Relaxed point defects in CaO (Fm-3m)

Each is one defect in a periodic cell, named by the atoms that it adds and removes. Nearby atoms may have rearranged, and its site needn't be the most stable one. Unless it was free, the lattice is the bulk crystal's, which may come from another functional.

One interstitial H atom (Ca27HO27, charge +1), loosely relaxed in r2SCAN:
55
Lattice="-7.1919 0 7.1919 0 7.1919 7.1919 -7.1919 7.1919 0" pbc="T T T"
Ca 0 0 0
Ca -4.791 2.403 2.403
O -2.389 2.398 2.398
Ca -0.058 2.403 2.403
Ca -7.189 4.803 2.395
O -4.793 4.804 2.396
Ca -4.788 7.137 2.404
Ca -9.58 7.195 2.395
O -7.178 7.206 2.4
Ca -7.188 2.395 4.803
O -4.793 2.396 4.805
O -7.195 4.782 4.782
Ca -4.795 4.797 4.797
O -2.403 4.79 4.79
Ca -0.005 4.798 4.798
Ca -11.989 7.194 4.803
O -9.602 7.189 4.783
Ca -7.208 7.176 4.799
O -4.801 7.196 4.793
Ca -2.395 7.189 4.799
Ca -9.584 9.589 4.798
O -7.184 9.583 4.792
Ca -4.835 9.543 4.958
Ca -4.788 2.404 7.137
Ca -9.581 2.395 7.195
O -7.177 2.4 7.206
Ca -11.989 4.802 7.194
O -9.602 4.782 7.19
Ca -7.209 4.799 7.176
O -4.801 4.792 7.196
Ca -2.395 4.798 7.189
O -11.984 7.205 7.206
Ca -9.585 7.176 7.176
O -7.188 7.195 7.196
Ca -4.795 7.188 7.188
O -2.402 7.196 7.196
O -9.591 9.583 7.198
Ca -7.196 9.588 7.188
O -4.795 9.589 7.218
O -7.188 11.981 7.196
Ca -4.835 4.957 9.544
Ca -9.435 9.547 9.548
Ca -9.584 4.798 9.59
O -7.184 4.792 9.584
O -9.591 7.197 9.584
Ca -7.196 7.188 9.588
O -4.795 7.218 9.589
O -11.969 9.604 9.605
O -7.17 9.589 9.589
O -9.631 11.944 9.585
H -11.425 10.154 10.157
O -9.632 9.585 11.943
O -11.993 11.939 11.939
O -7.188 7.196 11.981
Ca -9.605 11.972 11.972

One interstitial H atom (Ca64HO64, charge -1), loosely relaxed in r2SCAN:
129
Lattice="-9.5892 0 9.5892 0 9.5892 9.5892 -9.5892 9.5892 0" pbc="T T T"
Ca -4.786 4.786 0.009
Ca -7.201 7.201 0.009
Ca -4.795 2.397 2.397
O -2.395 2.396 2.396
O -4.795 4.795 2.41
Ca -2.397 4.796 2.397
Ca -9.59 7.191 2.397
O -7.191 7.191 2.41
Ca -11.989 9.587 2.4
O -9.59 9.591 2.396
Ca -4.786 0.009 4.786
O -4.795 2.409 4.796
Ca -2.397 2.397 4.796
O -7.196 4.791 4.791
Ca -4.797 4.797 4.798
O -2.409 4.795 4.796
Ca -0.008 4.786 4.786
Ca -11.977 7.201 4.786
O -9.577 7.191 4.796
Ca -7.189 7.19 4.798
O -4.79 7.197 4.791
O -11.966 9.61 4.797
Ca -9.59 9.59 4.796
O -7.191 9.577 4.796
O -9.609 11.967 4.797
Ca -7.201 11.978 4.787
Ca -7.201 0.009 7.202
Ca -9.59 2.397 7.191
O -7.191 2.41 7.192
Ca -11.978 4.786 7.202
O -9.577 4.795 7.192
Ca -7.19 4.797 7.19
O -4.791 4.791 7.197
O -11.983 7.191 7.191
Ca -9.594 7.192 7.193
O -7.196 7.196 7.196
Ca -4.797 7.19 7.19
O -2.409 7.191 7.192
Ca -0.009 7.201 7.202
O -14.386 9.592 7.19
Ca -11.995 9.581 7.189
O -9.589 9.59 7.196
Ca -7.192 9.594 7.192
O -4.795 9.577 7.192
Ca -14.384 11.983 7.192
O -11.987 11.987 7.196
Ca -9.581 11.995 7.189
O -7.19 11.983 7.191
Ca -4.786 11.978 7.202
Ca -11.982 14.384 7.192
O -9.593 14.386 7.19
Ca -11.989 2.4 9.587
O -9.59 2.396 9.591
O -11.967 4.797 9.61
Ca -9.59 4.796 9.59
O -7.191 4.796 9.578
O -14.386 7.19 9.593
Ca -11.995 7.189 9.581
O -9.589 7.196 9.59
Ca -7.192 7.192 9.594
O -4.795 7.191 9.578
Ca -19.176 9.587 9.587
O -16.779 9.609 9.61
Ca -14.387 9.581 9.581
O -11.986 9.59 9.59
Ca -9.589 9.59 9.59
O -7.196 9.59 9.59
Ca -4.795 9.59 9.59
O -2.395 9.591 9.591
Ca -16.78 11.986 9.59
O -14.38 11.987 9.59
Ca -11.986 11.987 9.59
O -9.59 11.986 9.59
Ca -7.189 11.995 9.582
O -4.796 11.967 9.61
Ca -14.384 14.384 9.594
O -11.987 14.38 9.59
Ca -9.581 14.387 9.581
O -7.19 14.386 9.594
Ca -11.986 16.781 9.59
O -9.609 16.78 9.61
O -9.609 4.797 11.967
Ca -7.201 4.786 11.979
Ca -14.384 7.192 11.983
O -11.987 7.196 11.987
Ca -9.581 7.189 11.995
O -7.19 7.191 11.984
Ca -4.786 7.201 11.979
Ca -16.78 9.59 11.986
O -14.38 9.589 11.987
Ca -11.986 9.59 11.987
O -9.59 9.59 11.986
Ca -7.189 9.582 11.995
O -4.796 9.61 11.967
Ca -19.176 11.989 11.989
O -16.78 11.967 11.967
Ca -14.387 11.995 11.995
O -11.986 11.987 11.987
Ca -9.59 11.987 11.987
O -7.196 11.987 11.988
O -14.386 14.386 11.985
Ca -11.995 14.387 11.995
O -9.589 14.38 11.987
Ca -7.192 14.384 11.983
O -11.966 16.78 11.967
O -16.911 14.253 14.255
O -14.253 16.911 14.255
Ca -11.982 7.192 14.385
O -9.592 7.19 14.386
Ca -14.384 9.594 14.385
O -11.987 9.589 14.38
Ca -9.581 9.581 14.387
O -7.19 9.592 14.386
O -14.385 11.984 14.386
Ca -11.995 11.995 14.387
O -9.589 11.987 14.38
Ca -7.192 11.982 14.385
Ca -14.42 14.42 14.421
O -11.984 14.386 14.386
Ca -9.594 14.384 14.385
Ca -16.746 16.746 14.42
H -15.575 15.585 15.567
Ca -16.747 14.419 16.748
Ca -14.419 16.747 16.747
Ca -11.986 9.59 16.781
O -9.609 9.609 16.779
O -11.967 11.967 16.78
O -14.254 14.253 16.912
O -16.912 16.912 16.913

One interstitial H atom (Ca64HO64, atomic moments summing to 0.7 μB), loosely relaxed in r2SCAN:
129
Lattice="-9.5892 0 9.5892 0 9.5892 9.5892 -9.5892 9.5892 0" pbc="T T T"
Ca 0.001 -0.001 -0.001
Ca -2.398 2.398 -0.001
Ca -4.791 4.791 0.011
Ca -7.196 7.195 0.01
Ca -2.398 -0.001 2.398
Ca -4.793 2.397 2.397
O -2.397 2.397 2.397
Ca 0.001 2.398 2.398
Ca -7.191 4.796 2.4
O -4.794 4.794 2.402
Ca -2.396 4.793 2.397
Ca -9.59 7.193 2.397
O -7.192 7.192 2.402
Ca -4.795 7.191 2.399
O -9.59 9.59 2.396
Ca -7.193 9.59 2.397
Ca -4.792 0.011 4.792
Ca -7.191 2.4 4.796
O -4.794 2.402 4.795
Ca -2.396 2.396 4.793
Ca -9.587 4.796 4.796
O -7.192 4.795 4.795
Ca -4.796 4.796 4.796
O -2.403 4.794 4.794
Ca -0.012 4.792 4.792
Ca -11.975 7.195 4.792
O -9.584 7.192 4.795
Ca -7.191 7.191 4.796
O -4.795 7.192 4.795
Ca -2.399 7.191 4.796
O -11.984 9.592 4.796
Ca -9.59 9.59 4.793
O -7.192 9.584 4.794
Ca -4.796 9.587 4.796
O -9.592 11.984 4.796
Ca -7.195 11.976 4.791
Ca -7.195 0.009 7.195
Ca -9.59 2.397 7.193
O -7.192 2.402 7.192
Ca -4.795 2.4 7.191
Ca -11.976 4.791 7.195
O -9.584 4.794 7.192
Ca -7.191 4.795 7.191
O -4.795 4.795 7.192
Ca -2.4 4.796 7.191
Ca -14.361 7.215 7.215
O -11.984 7.195 7.195
Ca -9.587 7.191 7.191
O -7.192 7.191 7.192
Ca -4.796 7.191 7.191
O -2.402 7.192 7.192
Ca -0.01 7.196 7.196
O -14.381 9.592 7.195
Ca -11.981 9.594 7.191
O -9.588 9.588 7.193
Ca -7.191 9.586 7.191
O -4.794 9.584 7.192
Ca -2.396 9.59 7.194
O -11.988 11.988 7.193
Ca -9.594 11.982 7.191
O -7.194 11.983 7.195
Ca -4.791 11.976 7.196
O -9.593 14.381 7.195
Ca -7.217 14.359 7.217
O -9.59 2.396 9.59
Ca -7.193 2.397 9.59
O -11.984 4.796 9.593
Ca -9.59 4.793 9.59
O -7.192 4.794 9.584
Ca -4.796 4.796 9.587
O -14.381 7.194 9.592
Ca -11.982 7.191 9.595
O -9.588 7.193 9.588
Ca -7.191 7.191 9.587
O -4.794 7.192 9.584
Ca -2.397 7.194 9.59
O -16.779 9.593 9.592
Ca -14.385 9.594 9.595
O -11.986 9.589 9.589
Ca -9.589 9.589 9.589
O -7.193 9.588 9.588
Ca -4.793 9.59 9.59
O -2.396 9.59 9.59
O -14.383 11.988 9.588
Ca -11.987 11.987 9.589
O -9.589 11.986 9.589
Ca -7.191 11.982 9.594
O -4.796 11.984 9.593
O -11.988 14.383 9.588
Ca -9.594 14.385 9.594
O -7.194 14.381 9.593
O -9.593 16.779 9.593
O -9.592 4.796 11.984
Ca -7.195 4.792 11.976
O -11.988 7.193 11.988
Ca -9.594 7.191 11.982
O -7.194 7.195 11.983
Ca -4.791 7.195 11.976
O -14.383 9.588 11.989
Ca -11.987 9.589 11.987
O -9.589 9.589 11.986
Ca -7.191 9.594 11.982
O -4.796 9.592 11.984
O -16.78 11.983 11.983
Ca -14.385 11.982 11.982
O -11.987 11.987 11.987
Ca -9.589 11.987 11.987
O -7.193 11.988 11.988
O -14.381 14.381 11.983
Ca -11.982 14.385 11.982
O -9.588 14.383 11.989
O -11.983 16.78 11.984
O -16.823 14.344 14.344
O -14.343 16.823 14.343
O -9.592 7.194 14.382
Ca -7.214 7.215 14.361
O -11.989 9.588 14.384
Ca -9.594 9.594 14.385
O -7.195 9.592 14.381
O -14.381 11.983 14.382
Ca -11.982 11.982 14.385
O -9.588 11.988 14.383
Ca -14.361 14.361 14.361
O -11.983 14.381 14.381
H -15.581 15.584 15.582
O -9.592 9.593 16.779
O -11.983 11.983 16.78
O -14.344 14.344 16.822
O -16.821 16.82 16.821

One interstitial Li atom (Ca64LiO64, charge +1), relaxed in r2SCAN:
129
Lattice="-9.5892 0 9.5892 0 9.5892 9.5892 -9.5892 9.5892 0" pbc="T T T"
Ca -4.799 4.8 -0.001
Ca -2.398 0 2.398
Ca -4.79 2.4 2.399
O -2.396 2.397 2.396
Ca -7.191 4.796 2.405
O -4.793 4.794 2.389
Ca -2.399 4.791 2.399
Ca -9.587 7.197 2.399
O -7.193 7.194 2.389
Ca -4.795 7.192 2.405
O -9.589 9.59 2.396
Ca -7.196 9.588 2.399
Ca -4.799 0 4.799
Ca -7.191 2.406 4.795
O -4.793 2.39 4.793
Ca -2.399 2.4 4.79
Ca -9.581 4.796 4.795
O -7.189 4.798 4.797
Ca -4.793 4.794 4.793
O -2.389 4.794 4.793
Ca 0.001 4.8 4.799
Ca -11.987 7.188 4.799
O -9.596 7.194 4.793
Ca -7.193 7.194 4.793
O -4.797 7.19 4.797
Ca -2.405 7.192 4.795
O -11.998 9.578 4.799
Ca -9.587 9.588 4.789
O -7.193 9.597 4.793
Ca -4.795 9.581 4.795
O -9.577 11.999 4.799
Ca -7.187 11.988 4.799
Ca -7.187 0 7.187
Ca -9.587 2.399 7.196
O -7.193 2.39 7.193
Ca -4.795 2.406 7.191
Ca -11.987 4.8 7.187
O -9.597 4.794 7.193
Ca -7.193 4.794 7.193
O -4.797 4.798 7.189
Ca -2.405 4.796 7.191
O -11.965 7.204 7.203
Ca -9.58 7.191 7.19
O -7.188 7.189 7.188
Ca -4.793 7.194 7.193
O -2.389 7.194 7.193
O -14.372 9.611 7.203
Ca -11.961 9.615 7.194
O -9.588 9.589 7.19
Ca -7.19 9.581 7.191
O -4.793 9.597 7.193
Ca -2.399 9.588 7.196
O -11.987 11.988 7.19
Ca -9.614 11.961 7.194
O -7.203 11.965 7.203
Ca -4.799 11.988 7.187
O -9.61 14.372 7.203
Ca -14.257 7.319 7.318
Ca -7.319 14.257 7.319
Ca -9.588 0 9.588
Ca -11.987 2.399 9.588
O -9.589 2.397 9.59
Ca -7.196 2.399 9.587
O -11.998 4.8 9.577
Ca -9.587 4.79 9.587
O -7.193 4.794 9.597
Ca -4.795 4.796 9.581
Ca -16.776 7.188 9.588
O -14.372 7.204 9.61
Ca -11.96 7.194 9.614
O -9.588 7.191 9.588
Ca -7.19 7.191 9.58
O -4.793 7.194 9.596
Ca -2.398 7.197 9.587
O -16.776 9.578 9.577
Ca -14.381 9.615 9.614
O -11.985 9.591 9.59
Ca -9.588 9.589 9.588
O -7.19 9.589 9.588
Ca -4.789 9.588 9.587
O -2.396 9.59 9.59
O -14.385 11.988 9.588
Ca -11.987 11.988 9.588
O -9.59 11.986 9.59
Ca -7.194 11.961 9.615
O -4.799 11.999 9.577
O -11.987 14.386 9.589
Ca -9.614 14.382 9.614
O -7.203 14.372 9.61
O -9.577 16.778 9.577
Ca -9.588 2.399 11.987
O -9.577 4.8 11.998
Ca -7.187 4.8 11.987
O -11.987 7.191 11.987
Ca -9.614 7.194 11.96
O -7.203 7.204 11.965
Ca -4.799 7.188 11.987
O -14.385 9.589 11.987
Ca -11.987 9.589 11.987
O -9.59 9.591 11.985
Ca -7.194 9.615 11.96
O -4.799 9.578 11.998
O -16.776 12 11.999
Ca -14.381 11.962 11.961
O -11.985 11.986 11.986
Ca -9.588 11.988 11.987
O -7.19 11.988 11.987
O -14.372 14.373 11.965
Ca -11.961 14.382 11.961
O -9.588 14.386 11.987
O -11.998 16.777 11.999
Ca -7.318 7.319 14.257
Ca -14.257 14.258 14.257
O -9.61 7.204 14.372
O -11.987 9.589 14.386
Ca -9.614 9.615 14.381
O -7.203 9.611 14.372
O -14.372 11.966 14.373
Ca -11.961 11.962 14.382
O -9.588 11.988 14.385
O -11.965 14.373 14.373
O -16.705 14.461 14.46
O -14.459 16.706 14.459
Li -15.584 15.582 15.583
O -14.46 14.461 16.705
O -16.705 16.705 16.704
Ca -9.588 7.188 16.776
O -9.577 9.578 16.777
O -11.999 11.999 16.776

One interstitial Na atom (Ca64NaO64, charge +1), relaxed in r2SCAN:
129
Lattice="-9.5892 0 9.5892 0 9.5892 9.5892 -9.5892 9.5892 0" pbc="T T T"
Ca 0 0.001 0.001
Ca -2.396 2.396 0.001
Ca -4.788 4.789 0.007
Ca -7.197 7.198 0.007
Ca -2.396 0.001 2.397
Ca -4.787 2.4 2.401
O -2.396 2.396 2.397
Ca 0 2.396 2.397
Ca -7.19 4.797 2.408
O -4.794 4.794 2.395
Ca -2.4 4.788 2.401
Ca -9.586 7.199 2.4
O -7.192 7.192 2.395
Ca -4.796 7.19 2.408
O -9.59 9.59 2.396
Ca -7.198 9.586 2.4
Ca -4.788 0.007 4.789
Ca -7.19 2.408 4.797
O -4.794 2.395 4.795
Ca -2.4 2.4 4.788
Ca -9.578 4.797 4.797
O -7.189 4.797 4.797
Ca -4.794 4.794 4.794
O -2.395 4.794 4.795
Ca -0.007 4.789 4.789
Ca -11.979 7.198 4.789
O -9.591 7.192 4.795
Ca -7.192 7.192 4.794
O -4.797 7.19 4.797
Ca -2.407 7.19 4.797
O -11.986 9.589 4.8
Ca -9.586 9.586 4.788
O -7.192 9.591 4.795
Ca -4.796 9.579 4.797
O -9.589 11.987 4.8
Ca -7.197 11.979 4.789
Ca -7.197 0.007 7.198
Ca -9.586 2.4 7.199
O -7.192 2.395 7.193
Ca -4.796 2.408 7.19
Ca -11.979 4.789 7.198
O -9.591 4.794 7.192
Ca -7.192 4.794 7.193
O -4.797 4.797 7.19
Ca -2.407 4.797 7.19
O -11.963 7.209 7.21
Ca -9.578 7.19 7.19
O -7.189 7.189 7.19
Ca -4.793 7.192 7.193
O -2.395 7.192 7.193
Ca -0.007 7.198 7.198
O -14.366 9.612 7.209
Ca -11.951 9.624 7.192
O -9.587 9.587 7.192
Ca -7.189 9.579 7.19
O -4.794 9.591 7.192
Ca -2.4 9.587 7.199
O -11.988 11.989 7.192
Ca -9.624 11.951 7.192
O -7.209 11.963 7.21
Ca -4.789 11.979 7.198
O -9.612 14.366 7.21
Ca -14.216 7.359 7.36
Ca -7.359 14.216 7.36
O -9.59 2.396 9.59
Ca -7.198 2.4 9.587
O -11.987 4.799 9.589
Ca -9.586 4.788 9.587
O -7.192 4.794 9.592
Ca -4.796 4.797 9.579
O -14.366 7.209 9.612
Ca -11.951 7.192 9.624
O -9.587 7.192 9.587
Ca -7.189 7.19 9.579
O -4.794 7.192 9.592
Ca -2.4 7.199 9.587
O -16.776 9.589 9.589
Ca -14.383 9.624 9.624
O -11.985 9.59 9.591
Ca -9.588 9.588 9.589
O -7.192 9.587 9.587
Ca -4.787 9.586 9.587
O -2.396 9.59 9.59
O -14.383 11.989 9.588
Ca -11.987 11.987 9.589
O -9.59 11.985 9.591
Ca -7.192 11.951 9.624
O -4.799 11.987 9.589
O -11.988 14.384 9.588
Ca -9.623 14.383 9.624
O -7.209 14.366 9.612
O -9.589 16.776 9.589
O -9.589 4.799 11.987
Ca -7.197 4.789 11.98
O -11.988 7.192 11.989
Ca -9.624 7.192 11.951
O -7.209 7.209 11.964
Ca -4.789 7.198 11.98
O -14.383 9.587 11.989
Ca -11.987 9.588 11.988
O -9.59 9.59 11.986
Ca -7.192 9.624 11.951
O -4.799 9.589 11.987
O -16.775 11.987 11.987
Ca -14.383 11.952 11.952
O -11.985 11.985 11.986
Ca -9.588 11.987 11.988
O -7.192 11.989 11.989
O -14.366 14.367 11.965
Ca -11.951 14.384 11.952
O -9.587 14.384 11.989
O -11.986 16.776 11.987
Ca -7.36 7.361 14.216
Ca -14.215 14.216 14.217
O -9.612 7.209 14.366
O -11.988 9.587 14.384
Ca -9.624 9.624 14.384
O -7.209 9.612 14.366
O -14.366 11.964 14.367
Ca -11.951 11.952 14.384
O -9.587 11.989 14.384
O -16.798 14.367 14.368
O -11.964 14.367 14.367
O -14.368 16.798 14.368
Na -15.584 15.583 15.581
O -9.589 9.589 16.777
O -11.987 11.987 16.776
O -14.369 14.369 16.797
O -16.797 16.797 16.797

One interstitial Mg atom (Ca27MgO27, charge +2), loosely relaxed in r2SCAN:
55
Lattice="-7.1919 0 7.1919 0 7.1919 7.1919 -7.1919 7.1919 0" pbc="T T T"
O -2.396 2.377 2.373
Ca -0.02 2.387 2.38
O -4.815 4.796 2.372
Ca -2.416 4.776 2.395
O -7.2 7.184 2.391
Ca -4.806 7.171 2.381
O -4.818 2.376 4.792
Ca -2.417 2.399 4.771
O -7.173 4.793 4.79
Ca -4.795 4.773 4.77
O -2.397 4.797 4.794
Ca -0.02 4.782 4.781
O -9.591 7.212 4.79
Ca -7.205 7.18 4.772
O -4.815 7.154 4.79
Ca -2.404 7.169 4.781
O -7.228 9.569 4.789
Ca -9.394 4.99 4.988
Ca -5.007 9.375 4.982
O -4.816 4.794 7.149
O -7.201 2.395 7.177
Ca -4.805 2.387 7.17
O -9.596 4.79 7.207
Ca -7.207 4.777 7.179
Ca -2.408 4.784 7.173
O -11.989 7.183 7.178
Ca -9.608 7.179 7.179
O -7.2 7.184 7.179
Ca -4.794 7.181 7.18
O -2.416 7.181 7.176
Ca -0.01 7.182 7.18
O -9.592 9.569 7.151
Ca -7.202 9.591 7.175
O -4.812 9.57 7.203
Ca -2.403 9.576 7.189
O -7.204 11.97 7.176
Ca -4.81 11.979 7.187
Ca -5.016 4.994 9.369
Ca -9.391 9.373 9.372
O -7.231 4.792 9.567
O -9.592 7.154 9.568
Ca -7.204 7.181 9.585
O -4.813 7.213 9.566
Ca -2.404 7.19 9.574
O -7.172 9.571 9.568
Ca -4.794 9.591 9.585
Ca -7.194 11.979 9.573
O -11.912 9.664 9.661
O -9.681 11.897 9.657
Mg -10.798 10.787 10.768
O -9.693 9.665 11.887
O -11.911 11.897 11.887
O -7.203 7.182 11.966
Ca -4.807 7.192 11.973
Ca -7.195 9.578 11.974

One interstitial Zn atom (Ca27O27Zn, charge +2), loosely relaxed in r2SCAN:
55
Lattice="-7.1919 0 7.1919 0 7.1919 7.1919 -7.1919 7.1919 0" pbc="T T T"
Ca -2.394 2.395 0.014
Ca -4.795 4.794 0.014
Ca -2.396 0.011 2.397
Ca -4.782 2.408 2.41
O -2.385 2.383 2.386
Ca -0.014 2.393 2.395
Ca -7.179 4.793 2.397
O -4.806 4.804 2.385
Ca -2.409 4.78 2.41
O -7.192 7.189 2.408
Ca -4.796 7.176 2.396
Ca -4.792 0.011 4.795
Ca -7.178 2.397 4.795
O -4.807 2.381 4.808
Ca -2.41 2.406 4.783
O -7.159 4.803 4.803
Ca -4.782 4.779 4.782
O -2.385 4.804 4.807
Ca -0.015 4.795 4.797
O -9.578 7.221 4.803
Ca -7.189 7.192 4.789
O -4.801 7.156 4.803
Ca -2.394 7.174 4.797
O -7.224 9.581 4.802
Ca -9.384 4.996 5
Ca -5 9.38 5.001
O -7.19 2.402 7.192
Ca -4.793 2.395 7.18
O -9.581 4.8 7.224
Ca -7.191 4.782 7.193
O -4.801 4.8 7.16
Ca -2.396 4.794 7.179
O -11.978 7.19 7.192
Ca -9.598 7.19 7.193
O -7.193 7.187 7.195
Ca -4.787 7.19 7.192
O -2.408 7.19 7.193
O -9.58 9.581 7.161
Ca -7.19 9.592 7.192
O -4.8 9.58 7.224
O -7.191 11.972 7.193
Ca -7.193 14.379 7.192
Ca -5.001 4.999 9.385
Ca -9.384 9.381 9.386
O -7.224 4.799 9.583
O -9.582 7.157 9.583
Ca -7.193 7.19 9.599
O -4.802 7.223 9.581
O -7.159 9.579 9.582
O -11.917 9.655 9.659
O -9.658 11.914 9.66
Zn -10.789 10.786 10.788
O -9.66 9.656 11.917
O -11.918 11.916 11.916
O -7.19 7.192 11.977

One interstitial Zn atom (Ca27O27Zn), loosely relaxed in r2SCAN:
55
Lattice="-7.1919 0 7.1919 0 7.1919 7.1919 -7.1919 7.1919 0" pbc="T T T"
Ca -2.387 2.389 0.017
Ca -4.801 4.801 0.018
Ca -2.389 0.001 2.389
Ca -4.781 2.405 2.411
O -2.401 2.395 2.407
Ca -0.013 2.386 2.39
Ca -7.177 4.802 2.386
O -4.789 4.79 2.407
Ca -2.408 4.781 2.412
O -7.191 7.19 2.402
Ca -4.802 7.186 2.389
Ca -7.182 2.39 4.807
O -4.792 2.391 4.792
Ca -2.411 2.405 4.782
O -7.15 4.81 4.807
Ca -4.781 4.779 4.783
O -2.399 4.792 4.793
Ca -0.011 4.803 4.802
Ca -11.99 7.188 4.803
O -9.572 7.22 4.808
Ca -7.188 7.193 4.782
O -4.805 7.155 4.807
Ca -2.388 7.186 4.804
O -7.233 9.574 4.81
Ca -9.405 4.96 4.983
Ca -4.978 9.411 4.983
O -4.808 4.808 7.148
O -7.191 2.401 7.193
Ca -4.803 2.385 7.178
O -9.572 4.811 7.238
Ca -7.192 4.773 7.19
Ca -2.385 4.806 7.179
O -11.975 7.189 7.191
Ca -9.605 7.193 7.194
O -7.192 7.186 7.185
Ca -4.78 7.19 7.191
O -2.41 7.193 7.192
O -9.574 9.575 7.151
Ca -7.192 9.598 7.194
O -4.809 9.571 7.237
O -7.19 11.971 7.19
Ca -7.193 14.377 7.194
Ca -4.985 4.97 9.393
Ca -9.404 9.412 9.401
O -12.121 9.468 9.461
O -9.455 12.102 9.463
O -7.234 4.809 9.573
O -9.575 7.155 9.577
Ca -7.194 7.19 9.606
O -4.809 7.224 9.575
O -7.15 9.571 9.577
Zn -10.796 10.79 10.782
O -7.189 7.192 11.969
O -9.467 9.479 12.124
O -12.109 12.089 12.125

One interstitial Zn atom (Ca27O27Zn, charge +1, atomic moments summing to 0.6 μB), loosely relaxed in r2SCAN:
55
Lattice="-7.1919 0 7.1919 0 7.1919 7.1919 -7.1919 7.1919 0" pbc="T T T"
Ca -2.399 2.391 0.011
Ca -4.797 4.792 0.011
Ca -2.394 0.007 2.396
Ca -4.781 2.405 2.41
O -2.385 2.385 2.39
Ca -0.01 2.391 2.397
Ca -7.181 4.796 2.393
O -4.806 4.802 2.39
Ca -2.411 4.782 2.412
O -7.191 7.189 2.401
Ca -4.796 7.181 2.398
Ca -4.802 0.008 4.798
Ca -7.181 2.385 4.799
O -4.806 2.385 4.808
Ca -2.407 2.406 4.783
O -7.156 4.794 4.798
Ca -4.78 4.785 4.783
O -2.38 4.807 4.811
Ca -0.005 4.791 4.795
O -9.589 7.219 4.799
Ca -7.196 7.185 4.791
O -4.802 7.163 4.801
Ca -2.4 7.185 4.795
O -7.224 9.577 4.8
Ca -9.385 4.99 5.003
Ca -4.993 9.393 5
O -7.192 2.413 7.191
Ca -4.797 2.389 7.182
O -9.582 4.801 7.235
Ca -7.19 4.796 7.192
O -4.801 4.796 7.155
Ca -2.399 4.793 7.185
Ca -14.379 7.195 7.191
O -11.967 7.189 7.194
Ca -9.588 7.192 7.193
O -7.188 7.193 7.178
Ca -4.788 7.183 7.195
O -2.408 7.186 7.192
O -9.586 9.579 7.156
Ca -7.197 9.591 7.195
O -4.804 9.574 7.233
O -7.195 11.974 7.188
Ca -5.001 4.993 9.383
Ca -9.382 9.387 9.383
O -7.234 4.797 9.581
O -9.587 7.156 9.586
Ca -7.191 7.19 9.594
O -4.795 7.223 9.587
O -11.951 9.639 9.631
O -7.15 9.582 9.584
O -9.624 11.933 9.633
Zn -10.788 10.786 10.785
O -7.197 7.185 11.966
O -9.631 9.649 11.952
O -11.94 11.927 11.953

One interstitial S atom (Ca27O27S, charge -2), loosely relaxed in r2SCAN:
55
Lattice="-7.1919 0 7.1919 0 7.1919 7.1919 -7.1919 7.1919 0" pbc="T T T"
Ca -2.374 2.378 0.018
Ca -4.804 4.809 0.036
Ca -2.372 0.013 2.385
Ca -4.777 2.407 2.414
O -2.408 2.412 2.42
Ca -0.01 2.376 2.385
Ca -7.157 4.808 2.385
O -4.765 4.765 2.426
Ca -2.401 4.781 2.41
O -7.193 7.182 2.433
Ca -4.805 7.152 2.384
Ca -4.803 0.02 4.817
Ca -7.168 2.379 4.815
O -4.769 2.414 4.779
Ca -2.4 2.402 4.791
O -7.138 4.804 4.81
Ca -4.777 4.778 4.787
O -2.407 4.774 4.782
O -4.806 7.122 4.817
O -9.566 7.234 4.814
Ca -7.195 7.179 4.777
Ca -2.374 7.177 4.815
O -7.245 9.562 4.822
Ca -7.195 11.999 4.815
Ca -9.451 4.918 4.928
Ca -4.959 9.402 4.985
O -4.812 4.817 7.116
O -9.563 9.567 7.146
O -7.197 2.426 7.184
Ca -4.804 2.377 7.174
O -9.568 4.806 7.242
Ca -7.204 4.773 7.176
Ca -14.365 7.188 7.2
O -11.944 7.186 7.192
Ca -9.604 7.184 7.191
O -7.182 7.188 7.197
Ca -4.772 7.198 7.186
O -2.42 7.193 7.191
Ca -7.19 9.605 7.201
Ca -9.565 12 7.187
O -7.191 11.952 7.199
O -4.805 9.568 7.263
O -12.304 9.232 9.261
O -9.271 12.272 9.315
Ca -5.007 5.022 9.368
Ca -9.427 9.435 9.449
O -7.262 4.819 9.565
O -9.565 7.135 9.576
Ca -7.2 7.203 9.608
O -4.811 7.271 9.569
O -7.13 9.571 9.578
S -10.901 10.804 10.725
O -7.194 7.197 11.958
O -9.31 9.327 12.256
O -12.281 12.305 12.326

One interstitial S atom (Ca27O27S), loosely relaxed in r2SCAN:
55
Lattice="-7.1919 0 7.1919 0 7.1919 7.1919 -7.1919 7.1919 0" pbc="T T T"
Ca -4.84 4.708 0.17
O -2.398 2.366 2.369
O -4.794 4.748 2.411
Ca -2.385 4.749 2.363
O -7.177 7.147 2.368
Ca -4.792 7.159 2.365
Ca -4.849 0.172 4.704
Ca -9.367 4.693 4.697
O -9.441 7.292 4.687
O -4.794 2.41 4.752
O -7.132 4.749 4.754
Ca -4.789 4.754 4.757
O -2.451 4.769 4.772
Ca -0.231 4.774 4.777
O -4.772 7.092 4.773
Ca -7.178 7.16 4.754
Ca -4.77 9.315 4.777
Ca -9.576 9.554 4.755
O -7.167 9.57 4.754
O -11.107 5.621 5.608
O -7.179 2.364 7.149
O -4.773 4.769 7.094
Ca -9.655 7.081 7.08
O -7.19 7.144 7.149
O -9.588 9.547 7.149
Ca -7.204 9.528 7.144
Ca -7.181 4.749 7.165
O -2.4 7.147 7.152
Ca -4.787 7.157 7.161
O -4.788 9.525 7.176
Ca -11.984 9.553 7.163
O -7.209 11.947 7.176
Ca -9.577 11.951 7.16
Ca -7.188 14.365 7.178
O -9.446 4.678 7.289
O -12.064 7.284 7.29
Ca -4.773 4.77 9.316
O -9.589 7.143 9.549
Ca -7.207 7.144 9.531
O -4.788 7.171 9.529
Ca -9.584 9.524 9.53
Ca -4.784 9.546 9.547
O -9.567 11.945 9.527
Ca -7.191 11.95 9.548
O -7.167 4.754 9.573
Ca -14.368 9.562 9.566
O -11.979 9.566 9.57
O -7.179 9.551 9.552
Ca -9.564 14.364 9.562
O -7.211 7.172 11.95
O -9.565 9.522 11.949
S -12.058 11.87 11.879
Ca -9.576 7.155 11.954
Ca -7.189 9.547 11.951
Ca -9.565 9.555 14.369
